Relaxed structures from a DFT study of CF2 adsorbed on bare InP(110)

They can include metastable forms and reference structures, such as a clean host or a free molecule. Learned potentials proposed many of the starting structures, and made any amorphous part.

A slab (CF2In30P30), relaxed in r2SCAN+rVV10 with the first 24 atoms held:
63
Lattice="12.4857 0 0 0 11.7716 0 0 0 26" pbc="T T F"
P 2.082 1.655 5
P 6.243 1.657 5.001
P 10.404 1.655 5
P 2.081 7.543 5.002
P 6.243 7.545 5.001
P 10.405 7.543 5.002
In 0 0.414 5.651
In 4.163 0.413 5.651
In 8.323 0.413 5.651
In 0 6.3 5.651
In 4.162 6.301 5.651
In 8.323 6.301 5.651
In 2.083 2.927 7.23
In 6.243 2.928 7.231
In 10.403 2.927 7.23
In 2.08 8.813 7.234
In 6.243 8.815 7.232
In 10.406 8.813 7.234
P 0 4.403 7.308
P 4.162 4.407 7.311
P 8.323 4.407 7.311
P 0 10.293 7.313
P 4.161 10.292 7.313
P 8.325 10.292 7.313
In 4.16 0.008 9.405
In 8.325 0.008 9.405
P 2.076 1.495 9.382
P 10.408 1.495 9.382
In 0 5.866 9.4
In 4.145 5.931 9.357
In 8.34 5.93 9.357
P 2.056 7.394 9.377
P 6.243 7.396 9.38
P 10.429 7.394 9.377
In 0 11.763 9.395
P 6.243 1.52 9.464
P 4.106 4.452 11.406
P 8.377 4.452 11.407
P 4.152 10.241 11.449
P 8.332 10.242 11.449
In 2.087 2.904 11.536
In 10.396 2.904 11.536
In 6.241 3.096 11.527
P 12.484 4.381 11.484
P -0.001 10.27 11.473
In 2.067 8.772 11.552
In 6.242 8.773 11.562
In 10.416 8.772 11.552
In 12.484 0.408 13.113
In -0.001 6.278 13.148
In 4.158 6.26 13.149
In 8.325 6.26 13.149
In 4.11 0.231 13.235
In 8.372 0.232 13.235
P 2.098 1.633 13.768
P 10.385 1.633 13.768
C 6.241 2.632 13.755
P 2.079 7.523 13.794
P 6.242 7.507 13.789
P 10.403 7.523 13.794
F 5.142 3.299 14.307
F 7.341 3.298 14.307
P 6.241 0.874 14.454
